Relaxed surfaces of BaLaTiCuO6 (P4/mmm)

Miller indices refer to the conventional cell with roughly a = 3.9 Å, c = 15.8 Å. A slab's termination, or an adsorbate's site, needn't be the most stable one. Unless it was free, the lattice is the bulk crystal's, which may come from another functional.

A (101) slab (12 Ba, 12 Cu, 12 La, 72 O and 12 Ti atoms, net moment 0.2 μB), relaxed in r2SCAN with the first 40 atoms held:
120
Lattice="7.8366 0 0 3.9183 16.3979 0 0 0 26.6916" pbc="T T F"
Cu 3.918 4.949 11.705
Cu 7.837 4.949 11.705
O 1.959 5.028 11.724
O 5.877 5.028 11.724
O 3.918 13.222 11.723
O 7.837 13.222 11.723
O 3.918 6.795 12.159
O 7.837 6.795 12.159
La 5.877 14.994 12.159
La 9.796 14.994 12.159
O 3.918 0.367 12.595
O 7.837 0.367 12.595
Cu 3.918 8.64 12.613
O 5.877 8.561 12.594
Cu 7.837 8.64 12.613
O 9.796 8.561 12.594
O 3.918 10.764 13.136
O 7.837 10.764 13.136
Ba 1.959 2.662 13.159
Ba 5.877 2.662 13.159
O 3.918 4.56 13.627
O 7.837 4.56 13.627
Ti 3.918 12.557 13.577
Ti 7.837 12.557 13.577
O 5.877 12.754 13.625
O 9.796 12.754 13.625
La 1.959 6.326 14.061
La 5.877 6.326 14.061
O 3.918 14.525 14.061
O 7.837 14.525 14.061
Ti 3.918 0.096 14.546
Ti 7.837 0.096 14.546
O 3.918 8.093 14.496
O 7.837 8.093 14.496
O 5.877 16.297 14.497
O 9.796 16.297 14.497
O 3.918 1.889 14.987
O 7.837 1.889 14.987
Ba 5.877 9.991 14.963
Ba 9.796 9.991 14.963
O 1.959 5.865 7.926
O 5.877 5.865 7.926
Cu 3.918 6.153 8.016
Cu 7.837 6.157 8.016
O 3.918 14.465 8.021
O 7.837 14.465 8.021
O 3.918 7.905 8.624
O 7.837 7.916 8.609
La 5.877 15.816 8.592
La 9.796 15.816 8.592
O 3.918 1.238 8.777
O 7.837 1.238 8.777
Cu 3.918 9.729 8.883
Cu 7.837 9.735 8.888
O 5.879 9.576 8.979
O 9.795 9.576 8.979
Ba 1.958 3.585 9.319
Ba 5.878 3.585 9.319
O 3.918 11.661 9.252
O 7.837 11.662 9.255
Ti 3.918 13.444 9.558
Ti 7.837 13.446 9.559
O 3.918 5.422 9.795
O 7.837 5.427 9.796
O 5.877 13.737 9.845
O 9.796 13.737 9.845
La 1.96 7.394 10.212
La 5.877 7.394 10.212
O 3.918 15.485 10.374
O 7.837 15.484 10.374
Ti 3.918 1.047 10.641
Ti 7.837 1.046 10.641
O 1.959 0.878 10.698
O 5.877 0.878 10.698
O 3.918 9.11 10.811
O 7.837 9.105 10.812
O 3.918 2.902 11.133
O 7.837 2.902 11.133
Ba 5.877 11.087 11.117
Ba 9.796 11.087 11.117
Cu 3.918 3.963 15.522
Cu 7.837 3.963 15.522
O 1.959 4.074 15.562
O 5.877 4.074 15.562
O 3.918 12.176 15.57
O 7.837 12.175 15.57
O 3.918 5.864 15.917
O 7.837 5.864 15.917
La 5.877 14.127 15.961
La 9.796 14.127 15.961
O 1.959 7.61 16.439
O 5.877 7.61 16.439
O 3.918 15.747 16.392
O 7.837 15.747 16.392
Cu 3.918 7.706 16.457
Cu 7.837 7.706 16.457
O 3.918 9.694 17.17
O 7.837 9.694 17.169
Ba 1.959 1.719 17.263
Ba 5.877 1.719 17.263
Ti 3.918 11.707 17.323
Ti 7.837 11.707 17.323
O 3.918 3.76 17.517
O 7.837 3.76 17.517
La 1.959 5.407 17.557
La 5.877 5.407 17.557
O 5.878 11.497 17.6
O 9.796 11.497 17.6
O 3.918 13.421 17.894
O 7.837 13.422 17.894
O 5.877 15.276 18.144
O 9.796 15.276 18.144
Ti 3.918 15.484 18.246
Ti 7.837 15.484 18.246
O 3.918 7.042 18.381
O 7.837 7.042 18.38
Ba 5.877 8.943 18.665
Ba 9.796 8.943 18.665
O 3.918 0.712 18.83
O 7.837 0.712 18.83

A (101) slab (12 Ba, 12 Cu, 12 La, 72 O and 12 Ti atoms, net moment 0.3 μB), relaxed in r2SCAN with the first 46 atoms held:
120
Lattice="7.8366 0 0 3.9183 16.3979 0 0 0 27.2156" pbc="T T F"
Cu 3.918 4.013 11.687
Cu 7.837 4.013 11.687
O 1.959 4.092 11.706
O 5.877 4.092 11.706
O 3.918 12.286 11.705
O 7.837 12.286 11.705
O 3.918 5.858 12.141
O 7.837 5.858 12.141
La 5.877 14.057 12.141
La 9.796 14.057 12.141
O 1.959 7.625 12.575
O 5.877 7.625 12.575
Cu 3.918 7.703 12.595
Cu 7.837 7.703 12.595
O 3.918 15.829 12.577
O 7.837 15.829 12.577
Ba 1.959 1.726 13.141
Ba 5.877 1.726 13.141
O 3.918 9.828 13.118
O 7.837 9.828 13.118
O 3.918 3.624 13.608
O 7.837 3.624 13.608
Ti 3.918 11.62 13.559
Ti 7.837 11.62 13.559
O 5.877 11.818 13.607
O 9.796 11.818 13.607
La 1.959 5.39 14.043
La 5.877 5.39 14.043
O 3.918 13.589 14.043
O 7.837 13.589 14.043
O 3.918 7.157 14.478
O 7.837 7.157 14.478
O 5.877 15.361 14.479
O 9.796 15.361 14.479
Ti 3.918 15.558 14.528
Ti 7.837 15.558 14.528
Ba 5.877 9.055 14.945
Ba 9.796 9.055 14.945
O 3.918 0.953 14.969
O 7.837 0.953 14.969
Cu 3.918 3.077 15.491
Cu 7.837 3.077 15.491
O 1.959 3.155 15.511
O 5.877 3.155 15.511
O 3.918 11.35 15.51
O 7.837 11.35 15.51
O 3.918 13.515 8.01
O 7.837 13.514 8.009
O 3.918 7.004 8.645
O 7.837 7.008 8.637
La 5.878 14.86 8.568
La 9.795 14.86 8.568
O 3.918 0.311 8.752
O 7.837 0.312 8.751
Cu 3.918 8.782 8.873
Cu 7.837 8.782 8.876
O 5.878 8.628 8.986
O 9.795 8.628 8.986
O 3.918 10.701 9.238
O 7.837 10.702 9.238
Ba 1.959 2.638 9.395
Ba 5.878 2.638 9.395
Ti 3.918 12.488 9.555
Ti 7.837 12.487 9.553
O 3.918 4.461 9.847
O 7.837 4.465 9.847
O 5.877 12.786 9.823
O 9.796 12.786 9.823
La 1.957 6.467 10.189
La 5.88 6.467 10.189
O 3.918 14.544 10.347
O 7.837 14.544 10.347
Ti 3.918 0.087 10.621
Ti 7.837 0.087 10.621
O 5.877 16.352 10.66
O 9.796 16.352 10.66
O 3.918 8.156 10.81
O 7.837 8.155 10.813
O 3.918 1.938 11.127
O 7.837 1.938 11.126
Ba 5.878 10.156 11.126
Ba 9.795 10.156 11.126
O 3.918 4.873 15.895
O 7.837 4.873 15.895
La 5.877 13.081 15.93
La 9.796 13.081 15.93
Cu 3.918 6.739 16.421
Cu 7.837 6.738 16.421
O 3.918 14.889 16.399
O 7.837 14.889 16.399
O 1.959 6.844 16.461
O 5.877 6.844 16.461
Ba 1.959 0.729 17.035
Ba 5.877 0.729 17.035
O 5.877 10.731 17.145
O 9.796 10.731 17.145
O 3.918 2.801 17.428
O 7.837 2.801 17.428
Ti 3.918 10.934 17.492
Ti 7.837 10.934 17.492
La 1.959 4.41 17.649
La 5.877 4.41 17.649
O 3.918 12.637 17.997
O 7.837 12.636 17.997
O 5.877 14.481 18.175
O 9.796 14.481 18.175
Ti 3.918 14.677 18.239
Ti 7.837 14.676 18.239
O 3.918 6.166 18.256
O 7.837 6.166 18.256
O 3.918 9.551 18.665
O 7.837 9.55 18.665
O 3.918 16.374 18.807
O 7.837 16.374 18.807
Ba 1.959 8.06 18.898
Ba 5.877 8.06 18.898
Cu 3.918 2.063 19.199
Cu 7.837 2.063 19.199
O 1.959 2.518 19.248
O 5.877 2.518 19.248

A (101) slab (12 Ba, 12 Cu, 12 La, 72 O and 12 Ti atoms, net moment 0.5 μB), relaxed in r2SCAN with the first 46 atoms held:
120
Lattice="7.8366 0 0 3.9183 16.3979 0 0 0 27.2156" pbc="T T F"
Cu 3.918 4.013 11.687
Cu 7.837 4.013 11.687
O 1.959 4.092 11.706
O 5.877 4.092 11.706
O 3.918 12.286 11.705
O 7.837 12.286 11.705
O 3.918 5.858 12.141
O 7.837 5.858 12.141
La 5.877 14.057 12.141
La 9.796 14.057 12.141
O 1.959 7.625 12.575
O 5.877 7.625 12.575
Cu 3.918 7.703 12.595
Cu 7.837 7.703 12.595
O 3.918 15.829 12.577
O 7.837 15.829 12.577
Ba 1.959 1.726 13.141
Ba 5.877 1.726 13.141
O 3.918 9.828 13.118
O 7.837 9.828 13.118
O 3.918 3.624 13.608
O 7.837 3.624 13.608
Ti 3.918 11.62 13.559
Ti 7.837 11.62 13.559
O 5.877 11.818 13.607
O 9.796 11.818 13.607
La 1.959 5.39 14.043
La 5.877 5.39 14.043
O 3.918 13.589 14.043
O 7.837 13.589 14.043
O 3.918 7.157 14.478
O 7.837 7.157 14.478
O 5.877 15.361 14.479
O 9.796 15.361 14.479
Ti 3.918 15.558 14.528
Ti 7.837 15.558 14.528
Ba 5.877 9.055 14.945
Ba 9.796 9.055 14.945
O 3.918 0.953 14.969
O 7.837 0.953 14.969
Cu 3.918 3.077 15.491
Cu 7.837 3.077 15.491
O 1.959 3.155 15.511
O 5.877 3.155 15.511
O 3.918 11.35 15.51
O 7.837 11.35 15.51
O 3.918 13.518 8.009
O 7.837 13.518 8.009
O 3.918 7.012 8.636
O 7.837 7.01 8.639
La 5.878 14.862 8.568
La 9.795 14.862 8.568
O 3.918 0.314 8.752
O 7.837 0.314 8.752
Cu 3.918 8.79 8.862
Cu 7.837 8.786 8.868
O 5.876 8.628 8.975
O 9.797 8.628 8.975
O 3.918 10.705 9.233
O 7.837 10.705 9.234
Ba 1.959 2.641 9.392
Ba 5.878 2.641 9.392
Ti 3.918 12.491 9.553
Ti 7.837 12.49 9.553
O 3.918 4.466 9.845
O 7.837 4.466 9.845
O 5.877 12.788 9.823
O 9.796 12.788 9.823
La 1.956 6.468 10.196
La 5.88 6.468 10.196
O 3.918 14.547 10.347
O 7.837 14.547 10.348
Ti 3.918 0.09 10.621
Ti 7.837 0.09 10.62
O 5.878 16.355 10.66
O 9.796 16.355 10.66
O 3.918 8.155 10.81
O 7.837 8.158 10.811
O 3.918 1.941 11.128
O 7.837 1.941 11.128
Ba 5.877 10.155 11.124
Ba 9.796 10.155 11.124
O 3.918 4.872 15.899
O 7.837 4.871 15.899
La 5.877 13.082 15.932
La 9.796 13.082 15.932
Cu 3.918 6.71 16.442
Cu 7.837 6.712 16.443
O 3.918 14.889 16.401
O 7.837 14.889 16.401
O 1.957 6.831 16.478
O 5.88 6.831 16.478
Ba 1.959 0.721 17.026
Ba 5.878 0.721 17.026
O 5.877 10.776 17.139
O 9.796 10.776 17.139
O 3.918 2.785 17.423
O 7.837 2.785 17.423
Ti 3.918 10.936 17.475
Ti 7.837 10.936 17.475
La 1.959 4.396 17.667
La 5.877 4.396 17.667
O 3.918 12.637 18.01
O 7.837 12.637 18.01
O 5.878 14.483 18.175
O 9.796 14.483 18.175
Ti 3.918 14.668 18.24
Ti 7.837 14.668 18.24
O 3.918 6.103 18.303
O 7.837 6.105 18.302
O 3.918 9.487 18.573
O 7.837 9.487 18.572
O 3.918 16.369 18.816
O 7.837 16.369 18.816
Ba 1.959 8.003 18.91
Ba 5.877 8.003 18.91
Cu 3.918 2.017 19.197
Cu 7.837 2.019 19.197
O 1.959 2.478 19.249
O 5.877 2.478 19.249

A (102) slab (12 Ba, 12 Cu, 12 La, 72 O and 12 Ti atoms), relaxed in r2SCAN with the first 48 atoms held:
120
Lattice="7.8366 0 0 0 17.7469 0 0 0 27.9557" pbc="T T F"
O 0 0.015 12.172
O 3.918 0.015 12.172
La 1.959 4.548 12.219
La 5.877 4.548 12.219
La 1.959 13.421 12.219
La 5.877 13.421 12.219
O 0 9.081 12.266
O 3.918 9.081 12.266
O 0 6.18 13.022
O 3.918 6.18 13.022
O 0 15.058 13.024
O 3.918 15.058 13.024
Cu 0 1.978 13.138
Cu 3.918 1.978 13.138
Ti 0 10.737 13.081
Ti 3.918 10.737 13.081
O 1.959 2.051 13.173
O 5.877 2.051 13.173
O 1.959 10.919 13.171
O 5.877 10.919 13.171
Ba 1.959 7.934 13.885
Ba 5.877 7.934 13.885
O 0 3.683 13.977
O 3.918 3.683 13.977
O 0 12.556 13.977
O 3.918 12.556 13.977
Ba 1.959 17.179 14.068
Ba 5.877 17.179 14.068
O 1.959 5.315 14.78
O 5.877 5.315 14.78
Cu 0 5.388 14.816
Cu 3.918 5.388 14.816
O 1.959 14.193 14.782
O 5.877 14.193 14.782
O 0 1.185 14.931
O 3.918 1.185 14.931
O 0 10.054 14.929
O 3.918 10.054 14.929
Ti 0 14.375 14.872
Ti 3.918 14.375 14.872
La 1.959 2.818 15.735
La 5.877 2.818 15.735
La 1.959 11.691 15.735
La 5.877 11.691 15.735
O 0 16.032 15.687
O 3.918 16.032 15.687
O 0 7.35 15.782
O 3.918 7.35 15.782
O 0 4.859 8.143
O 3.918 4.859 8.143
O 0 11.01 8.79
O 3.918 11.01 8.79
La 1.959 6.085 8.947
La 5.877 6.085 8.947
O 0 7.777 9.467
O 3.918 7.777 9.467
Cu 0 3.768 9.617
Cu 3.918 3.768 9.617
O 1.959 3.749 9.729
O 5.877 3.749 9.729
Ti 0 12.486 9.697
Ti 3.918 12.486 9.697
O 1.959 12.676 9.832
O 5.877 12.676 9.832
Ba 1.959 9.724 10.08
Ba 5.877 9.724 10.08
O 0 14.419 10.476
O 3.918 14.419 10.476
Ba 1.959 1.112 10.665
Ba 5.877 1.112 10.665
O 0 5.415 10.657
O 3.918 5.415 10.657
O 0 2.766 11.235
O 3.918 2.766 11.235
O 1.959 16.155 11.231
O 5.877 16.155 11.231
O 1.959 7.034 11.253
O 5.877 7.034 11.253
Cu 0 7.171 11.319
Cu 3.918 7.171 11.319
Ti 0 15.946 11.44
Ti 3.918 15.946 11.44
O 0 11.849 11.451
O 3.918 11.849 11.451
O 0 13.401 16.503
O 3.918 13.401 16.503
Cu 0 0.2 16.589
Cu 3.918 0.2 16.589
O 0 4.545 16.567
O 3.918 4.545 16.567
O 1.959 0.078 16.679
O 5.877 0.078 16.679
Ti 0 9.032 16.682
Ti 3.918 9.032 16.682
O 1.959 9.171 16.692
O 5.877 9.171 16.692
O 0 1.912 17.245
O 3.918 1.912 17.245
O 0 10.857 17.338
O 3.918 10.857 17.338
Ba 1.959 6.327 17.441
Ba 5.877 6.327 17.441
Ba 1.959 15.245 17.7
Ba 5.877 15.245 17.7
Cu 0 3.508 18.181
Cu 3.918 3.508 18.181
O 1.959 12.405 18.226
O 5.877 12.405 18.226
O 1.959 3.772 18.301
O 5.877 3.772 18.301
O 0 8.388 18.468
O 3.918 8.388 18.468
Ti 0 12.622 18.561
Ti 3.918 12.621 18.56
La 1.959 10.126 19.075
La 5.877 10.126 19.075
O 0 14.294 19.101
O 3.918 14.294 19.101
O 0 11.291 19.886
O 3.918 11.291 19.886

A (110) slab (8 Ba, 8 Cu, 8 La, 48 O and 8 Ti atoms, net moment 2.1 μB), relaxed in r2SCAN with the first 32 atoms held:
80
Lattice="5.5413 0 0 0 15.9229 0 0 0 26.8826" pbc="T T F"
La 0 0 12.056
O 2.771 0 12.056
Ti 2.771 2.027 12.056
O 2.771 3.874 12.056
Ba 0 4.188 12.056
Cu 2.771 6.061 12.056
La 0 7.961 12.056
O 2.771 7.961 12.056
Cu 2.771 9.862 12.056
Ba 0 11.735 12.056
O 2.771 12.049 12.056
Ti 2.771 13.895 12.056
O 1.385 1.824 13.441
O 4.156 1.824 13.441
O 1.385 6.142 13.441
O 4.156 6.142 13.441
O 1.385 9.781 13.441
O 4.156 9.781 13.441
O 1.385 14.099 13.441
O 4.156 14.099 13.441
O 0 0 14.827
La 2.771 0 14.827
Ti 0 2.027 14.827
O 0 3.874 14.827
Ba 2.771 4.188 14.827
Cu 0 6.061 14.827
O 0 7.961 14.827
La 2.771 7.961 14.827
Cu 0 9.862 14.827
Ba 2.771 11.735 14.827
O 0 12.049 14.827
Ti 0 13.895 14.827
O 1.194 6.19 8.099
O 1.739 1.734 8.238
O 4.006 6.315 8.199
O 1.513 9.782 8.237
O 1.685 14.118 8.239
Ba 2.782 4.148 8.943
Ba 2.793 11.818 9.038
O 5.183 15.86 9.012
O 5.425 3.609 9.126
Ti 0.253 1.891 9.228
O 5.513 12.111 9.174
Ti 0.239 13.947 9.245
Cu 5.412 6.184 9.322
La 2.68 7.963 9.342
Cu 0.099 9.961 9.358
La 2.827 15.915 9.406
O 5.493 8.156 9.509
O 1.399 6.116 10.549
O 4.076 9.952 10.476
O 4.034 1.796 10.64
O 4.014 14.043 10.6
O 1.235 1.708 10.812
O 4.249 6.131 10.76
O 1.358 9.827 10.838
O 1.219 14.173 10.803
O 3.956 1.795 16.105
O 4 14.197 16.1
O 1.367 6.093 16.187
O 4.148 9.76 16.175
O 1.269 14.149 16.286
O 1.188 1.948 16.368
O 4.206 6.161 16.35
O 1.495 9.609 16.467
La 0.074 7.96 17.409
La 0.048 15.914 17.483
Ba 0.026 4.074 17.589
Cu 2.717 5.882 17.639
Cu 2.994 9.37 17.634
Ti 3.001 1.989 17.671
Ti 2.999 14.026 17.677
O 2.732 3.895 17.769
O 2.428 0.11 17.9
Ba 5.48 11.712 17.881
O 2.607 12.327 17.877
O 2.347 7.578 18.217
O 4.463 1.88 18.652
O 4.445 9.457 18.718
O 4.507 14.183 18.655

A (100) slab (12 Ba, 12 Cu, 12 La, 72 O and 12 Ti atoms, net moment 1 μB), relaxed in r2SCAN with the first 40 atoms held:
120
Lattice="7.8366 0 0 0 15.9229 0 0 0 25.5958" pbc="T T F"
La 1.959 0 11.818
La 5.877 0 11.818
O 0 1.824 11.818
O 3.918 1.824 11.818
Ba 1.959 4.188 11.818
Ba 5.877 4.188 11.818
O 0 6.142 11.818
O 3.918 6.142 11.818
La 1.959 7.961 11.818
La 5.877 7.961 11.818
O 0 9.781 11.818
O 3.918 9.781 11.818
Ba 1.959 11.735 11.818
Ba 5.877 11.735 11.818
O 0 14.099 11.818
O 3.918 14.099 11.818
O 0 0 13.777
O 3.918 0 13.777
O 1.959 1.824 13.777
O 5.877 1.824 13.777
Ti 0 2.027 13.777
Ti 3.918 2.027 13.777
O 0 3.874 13.777
O 3.918 3.874 13.777
Cu 0 6.061 13.777
O 1.959 6.142 13.777
Cu 3.918 6.061 13.777
O 5.877 6.142 13.777
O 0 7.961 13.777
O 3.918 7.961 13.777
O 1.959 9.781 13.777
O 5.877 9.781 13.777
Cu 0 9.862 13.777
Cu 3.918 9.862 13.777
O 0 12.049 13.777
O 3.918 12.049 13.777
Ti 0 13.895 13.777
Ti 3.918 13.895 13.777
O 1.959 14.099 13.777
O 5.877 14.099 13.777
O 0 6.167 7.729
O 3.918 6.166 7.729
O 0 9.757 7.729
O 3.918 9.756 7.729
O 0 1.67 7.883
O 3.918 1.67 7.883
Ba 1.959 4.227 7.905
Ba 5.878 4.227 7.905
Ba 1.959 11.696 7.905
Ba 5.877 11.696 7.905
O 0 14.253 7.883
O 3.918 14.253 7.883
La 1.959 0 8.157
La 5.877 0 8.157
La 1.959 7.961 8.194
La 5.877 7.961 8.194
O 0 3.876 9.716
O 3.918 3.877 9.717
O 0 12.046 9.717
O 3.918 12.047 9.716
O 1.959 1.836 9.819
O 5.877 1.836 9.819
Ti 0 2.025 9.817
Ti 3.918 2.025 9.817
Cu 0 6.026 9.813
Cu 3.918 6.025 9.813
O 1.958 6.106 9.776
O 5.878 6.106 9.776
O 0 7.963 9.825
O 3.918 7.96 9.825
O 1.96 9.817 9.776
O 5.877 9.817 9.776
Cu 0 9.897 9.813
Cu 3.918 9.897 9.813
Ti 0 13.898 9.817
Ti 3.918 13.898 9.817
O 1.959 14.087 9.819
O 5.878 14.087 9.819
O 0 0 9.913
O 3.918 0 9.913
O 3.918 1.947 15.75
O 0 6.111 15.675
O 3.918 6.109 15.667
O 0 9.814 15.667
O 3.918 9.812 15.675
O 0 13.976 15.75
O 0 1.944 15.75
Ba 1.959 4.162 15.812
Ba 5.878 4.162 15.812
Ba 1.96 11.761 15.812
Ba 5.877 11.761 15.812
O 3.918 13.979 15.75
La 1.959 7.961 15.858
La 5.877 7.961 15.858
La 1.959 0 16.018
La 5.877 0 16.018
O 3.918 0.006 17.54
O 0 7.972 17.532
O 3.918 7.951 17.532
O 0 15.917 17.54
Ti 0 2.105 17.606
Ti 3.918 2.102 17.604
O 1.966 6.126 17.588
O 5.871 6.126 17.588
O 1.952 9.797 17.588
O 5.884 9.797 17.588
Ti 0 13.821 17.604
Ti 3.918 13.818 17.606
O 1.959 1.906 17.667
O 5.878 1.906 17.667
O 0 3.917 17.725
O 3.918 3.921 17.723
Cu 0 6.043 17.671
Cu 3.918 6.03 17.668
Cu 0 9.893 17.668
Cu 3.918 9.88 17.671
O 0 12.002 17.723
O 3.918 12.006 17.725
O 1.96 14.017 17.667
O 5.877 14.017 17.667
